Relaxed structures from a DFT study of these cases:
- tetrakis(dimethylamido)hafnium adsorbed on a full inhibitor layer of benzaldehyde (bound by benzaldehyde → C7H5O* + ½ H2; 2.5 per nm²) on bare Ru(0001)
- the reaction Hf(NMe2)4 → C8H23HfN4* + H* (by C-H scission; Hf(NMe2)4 = tetrakis(dimethylamido)hafnium) at a full inhibitor layer of benzaldehyde (bound by benzaldehyde → C7H5O* + ½ H2; 2.5 per nm²) on bare Ru(0001)
- the reaction Hf(NMe2)4 → Hf(NMe2)3* + NMe2* (Hf(NMe2)4 = tetrakis(dimethylamido)hafnium) at a full inhibitor layer of benzaldehyde (bound by benzaldehyde → C7H5O* + ½ H2; 2.5 per nm²) on bare Ru(0001)
- the reaction [C7H5O]* + Hf(NMe2)4 → NMe2* + [C7H5O]Hf(NMe2)3* (Hf(NMe2)4 = tetrakis(dimethylamido)hafnium) at a full inhibitor layer of benzaldehyde (bound by benzaldehyde → C7H5O* + ½ H2; 2.5 per nm²) on bare Ru(0001)
- tetrakis(dimethylamido)hafnium adsorbed on a full inhibitor layer of benzaldehyde (bound by benzaldehyde → C7H5O* + ½ H2; 2.5 per nm²), less one molecule per cell, on bare Ru(0001)
- the reaction [C7H5O]* + Hf(NMe2)4 → NMe2* + [C7H5O]Hf(NMe2)3* (Hf(NMe2)4 = tetrakis(dimethylamido)hafnium) at a full inhibitor layer of benzaldehyde (bound by benzaldehyde → C7H5O* + ½ H2; 2.5 per nm²), less one molecule per cell, on bare Ru(0001)
- the reaction Hf(NMe2)4 → C8H23HfN4* + H* (by C-H scission; Hf(NMe2)4 = tetrakis(dimethylamido)hafnium) at a full inhibitor layer of benzaldehyde (bound by benzaldehyde → C7H5O* + ½ H2; 2.5 per nm²), less one molecule per cell, on bare Ru(0001)
- the reaction Hf(NMe2)4 → Hf(NMe2)3* + NMe2* (Hf(NMe2)4 = tetrakis(dimethylamido)hafnium) at a full inhibitor layer of benzaldehyde (bound by benzaldehyde → C7H5O* + ½ H2; 2.5 per nm²), less one molecule per cell, on bare Ru(0001)

They can include metastable forms and reference structures, such as a clean host or a free molecule. Learned potentials proposed many of the starting structures, and made any amorphous part.

A slab (C29H39HfN4O3Ru100), relaxed in r2SCAN+rVV10 with the first 50 atoms held:
176
Lattice="13.485 0 0 -6.7425 11.6784 0 0 0 27.5" pbc="T T F"
Ru 0 1.557 6
Ru 2.697 1.557 6
Ru 5.394 1.557 6
Ru 8.091 1.557 6
Ru 10.788 1.557 6
Ru -1.349 3.893 6
Ru 1.348 3.893 6
Ru 4.045 3.893 6
Ru 6.742 3.893 6
Ru 9.439 3.893 6
Ru -2.697 6.229 6
Ru 0 6.229 6
Ru 2.697 6.229 6
Ru 5.394 6.229 6
Ru 8.091 6.229 6
Ru -4.046 8.564 6
Ru -1.349 8.564 6
Ru 1.348 8.564 6
Ru 4.045 8.564 6
Ru 6.742 8.564 6
Ru -5.394 10.9 6
Ru -2.697 10.9 6
Ru 0 10.9 6
Ru 2.697 10.9 6
Ru 5.394 10.9 6
Ru 1.348 0.779 8.126
Ru 4.045 0.779 8.126
Ru 6.742 0.779 8.126
Ru 9.439 0.779 8.126
Ru 12.136 0.779 8.126
Ru 0 3.114 8.126
Ru 2.697 3.114 8.126
Ru 5.394 3.114 8.126
Ru 8.091 3.114 8.126
Ru 10.788 3.114 8.126
Ru -1.349 5.45 8.126
Ru 1.348 5.45 8.126
Ru 4.045 5.45 8.126
Ru 6.742 5.45 8.126
Ru 9.439 5.45 8.126
Ru -2.697 7.786 8.126
Ru 0 7.786 8.126
Ru 2.697 7.786 8.126
Ru 5.394 7.786 8.126
Ru 8.091 7.786 8.126
Ru -4.046 10.121 8.126
Ru -1.349 10.121 8.126
Ru 1.348 10.121 8.126
Ru 4.045 10.121 8.126
Ru 6.742 10.121 8.126
Ru 8.087 1.548 10.223
Ru -1.344 3.886 10.241
Ru 4.071 3.891 10.249
Ru 6.757 3.887 10.243
Ru -2.693 6.244 10.218
Ru 0 6.222 10.239
Ru 2.72 6.231 10.24
Ru 5.396 6.227 10.243
Ru 8.085 6.232 10.244
Ru -4.053 8.559 10.246
Ru 1.351 8.557 10.236
Ru 4.048 8.564 10.249
Ru 6.741 8.567 10.239
Ru -5.395 10.882 10.244
Ru -2.705 10.903 10.249
Ru 2.697 10.899 10.219
Ru 5.396 10.909 10.24
Ru -0.005 1.576 10.26
Ru 2.71 1.564 10.252
Ru 5.378 1.553 10.264
Ru 10.796 1.56 10.262
Ru 1.348 3.889 10.255
Ru 9.455 3.893 10.256
Ru -1.349 8.558 10.252
Ru 0.003 10.895 10.255
Ru 1.332 0.759 12.252
Ru 6.734 0.759 12.286
Ru 9.407 0.807 12.301
Ru 5.425 3.058 12.326
Ru 8.114 3.08 12.311
Ru -1.365 5.471 12.336
Ru 1.371 5.511 12.32
Ru 4.026 5.48 12.286
Ru 9.442 5.472 12.316
Ru -2.646 7.764 12.289
Ru -0.058 7.771 12.277
Ru 2.724 7.794 12.274
Ru 5.395 7.776 12.279
Ru -1.344 10.079 12.265
Ru 4.069 10.095 12.295
Ru 6.754 10.134 12.277
Ru -4.005 10.154 12.333
Ru 4.015 0.7 12.37
Ru 12.201 0.773 12.434
Ru 0.067 3.129 12.436
Ru 2.752 3.113 12.357
Ru 10.786 3.107 12.359
Ru 6.744 5.461 12.38
Ru 8.062 7.837 12.387
Ru 1.323 10.071 12.381
C 7.104 3.691 13.968
C -1.142 4.256 13.965
N -3.392 11.183 14.102
C 11.87 0.64 14.336
H -1.473 10.255 14.345
C 3.846 11.576 14.327
C 9.375 0.671 14.422
O 6.004 3.148 14.388
C 0.266 4.251 14.392
C 3.138 4.273 14.425
C 7.533 5.036 14.388
C 8.962 5.334 14.423
C 0.984 5.512 14.43
C 2.407 5.513 14.436
C 2.545 9.482 14.431
C 3.835 10.141 14.419
C 1.374 11.65 14.41
H 1.431 0.356 14.479
C 0.983 3.016 14.528
C 2.433 3.038 14.523
C 6.559 6.082 14.508
C 9.369 6.696 14.463
C 7.014 7.457 14.51
C 8.406 7.761 14.533
C 1.328 10.222 14.535
O 11.427 3.534 14.614
H 7.224 0.544 14.681
H 4.178 4.262 14.731
H -3.089 6.927 14.735
H 9.417 1.672 14.841
H 9.633 4.566 14.785
H 0.44 6.389 14.766
H 2.932 6.402 14.768
H 6.324 8.228 14.84
H 2.518 8.443 14.755
H 0.476 2.141 14.912
H 2.979 2.201 14.931
H 5.564 5.862 14.875
H -4.75 8.726 14.895
H 4.678 9.649 14.892
C -2.331 10.625 14.935
H 0.452 9.741 14.951
C -4.48 11.543 15.005
O 12.307 1.086 15.442
H -2.69 9.769 15.526
H -4.908 10.648 15.478
H -1.932 11.386 15.621
H 2.602 0.524 15.814
H -1.154 6.488 16.235
H -2.664 5.6 16.455
Hf 11.767 2.775 16.654
H 7.889 3.305 16.867
C -1.703 5.82 16.923
H 0.371 0.256 16.981
H 8.526 0.925 17.172
N -0.975 4.606 17.206
H 9.099 4.556 17.18
H 0.926 5.531 17.212
N 9.837 2.585 17.262
H 10.213 0.527 17.536
C 8.78 3.552 17.465
C 9.424 1.265 17.71
C 0.291 4.89 17.844
H -1.906 6.396 17.84
C 0.262 0.611 18.004
H 0.835 3.965 18.039
N -0.654 1.721 18.058
H 1.26 0.884 18.385
H 8.467 3.587 18.519
H 6.655 11.445 18.62
H 9.188 1.26 18.784
H 0.153 5.419 18.8
C -0.873 2.143 19.43
H -1.576 2.98 19.477
H 0.061 2.473 19.912
H 12.201 1.325 20.04

A slab (C21H15O3Ru100), relaxed in r2SCAN+rVV10 with the first 50 atoms held:
139
Lattice="13.485 0 0 -6.7425 11.6784 0 0 0 22.5" pbc="T T F"
Ru 0 1.557 6
Ru 2.697 1.557 6
Ru 5.394 1.557 6
Ru 8.091 1.557 6
Ru 10.788 1.557 6
Ru -1.349 3.893 6
Ru 1.348 3.893 6
Ru 4.045 3.893 6
Ru 6.742 3.893 6
Ru 9.439 3.893 6
Ru -2.697 6.229 6
Ru 0 6.229 6
Ru 2.697 6.229 6
Ru 5.394 6.229 6
Ru 8.091 6.229 6
Ru -4.046 8.564 6
Ru -1.349 8.564 6
Ru 1.348 8.564 6
Ru 4.045 8.564 6
Ru 6.742 8.564 6
Ru -5.394 10.9 6
Ru -2.697 10.9 6
Ru 0 10.9 6
Ru 2.697 10.9 6
Ru 5.394 10.9 6
Ru 1.348 0.779 8.126
Ru 4.045 0.779 8.126
Ru 6.742 0.779 8.126
Ru 9.439 0.779 8.126
Ru 12.136 0.779 8.126
Ru 0 3.114 8.126
Ru 2.697 3.114 8.126
Ru 5.394 3.114 8.126
Ru 8.091 3.114 8.126
Ru 10.788 3.114 8.126
Ru -1.349 5.45 8.126
Ru 1.348 5.45 8.126
Ru 4.045 5.45 8.126
Ru 6.742 5.45 8.126
Ru 9.439 5.45 8.126
Ru -2.697 7.786 8.126
Ru 0 7.786 8.126
Ru 2.697 7.786 8.126
Ru 5.394 7.786 8.126
Ru 8.091 7.786 8.126
Ru -4.046 10.121 8.126
Ru -1.349 10.121 8.126
Ru 1.348 10.121 8.126
Ru 4.045 10.121 8.126
Ru 6.742 10.121 8.126
Ru 0.011 1.565 10.219
Ru 2.703 1.556 10.241
Ru 8.079 1.55 10.213
Ru 10.781 1.561 10.242
Ru -1.346 3.896 10.235
Ru 6.752 3.887 10.242
Ru 9.443 3.897 10.243
Ru -2.694 6.24 10.231
Ru 0.004 6.219 10.249
Ru 2.711 6.226 10.247
Ru 5.391 6.229 10.245
Ru 8.085 6.235 10.24
Ru -4.047 8.56 10.247
Ru 1.348 8.557 10.23
Ru 4.046 8.572 10.248
Ru 6.737 8.573 10.248
Ru 5.392 10.912 10.243
Ru 5.388 1.555 10.252
Ru 1.356 3.893 10.259
Ru 4.055 3.888 10.25
Ru -1.345 8.56 10.252
Ru -5.389 10.896 10.253
Ru -2.695 10.893 10.264
Ru 0 10.888 10.252
Ru 2.69 10.898 10.252
Ru 4.07 0.733 12.286
Ru 1.39 0.764 12.27
Ru 6.716 0.754 12.276
Ru 9.407 0.792 12.346
Ru 12.165 0.79 12.309
Ru 5.416 3.076 12.322
Ru 8.111 3.084 12.314
Ru 10.779 3.106 12.328
Ru -1.375 5.476 12.343
Ru 4.029 5.482 12.275
Ru 9.432 5.477 12.32
Ru -2.647 7.791 12.301
Ru -0.053 7.773 12.285
Ru 2.713 7.788 12.268
Ru 5.379 7.76 12.28
Ru -4.01 10.142 12.289
Ru -1.378 10.108 12.292
Ru 6.769 10.156 12.32
Ru 0.043 3.102 12.383
Ru 2.731 3.078 12.399
Ru 1.382 5.469 12.367
Ru 6.739 5.464 12.368
Ru 8.068 7.834 12.363
Ru 1.32 10.063 12.41
Ru 4.018 10.117 12.384
C 7.108 3.726 13.963
C -1.321 4.194 13.962
C 5.375 11.278 13.963
O 6.003 3.189 14.372
O 11.226 3.409 14.379
C 0.07 4.033 14.4
C 7.53 5.069 14.386
C 8.953 5.389 14.443
O 6.371 10.563 14.376
C 3.989 11.05 14.4
C 8.42 0.258 14.504
C 9.817 0.509 14.464
C 2.068 2.579 14.545
C 0.622 2.719 14.52
C 2.909 3.726 14.524
C 2.321 5.052 14.506
C 0.914 5.218 14.476
C 6.539 6.099 14.494
C 9.335 6.757 14.483
C 6.969 7.48 14.481
C 8.357 7.811 14.521
C 2.067 9.483 14.532
C 3.504 9.706 14.511
C 1.163 10.585 14.541
H 7.755 1.06 14.817
H 10.207 1.452 14.827
H 9.632 4.634 14.821
H 5.543 5.856 14.847
H -3.129 7.003 14.77
H 6.276 8.262 14.78
H 2.486 1.642 14.896
H 0 1.902 14.865
H 3.934 3.628 14.859
H 2.934 5.879 14.857
H 0.459 6.126 14.856
H 1.704 8.522 14.882
H -4.833 8.792 14.876
H 4.158 8.924 14.88
H 0.153 10.437 14.904
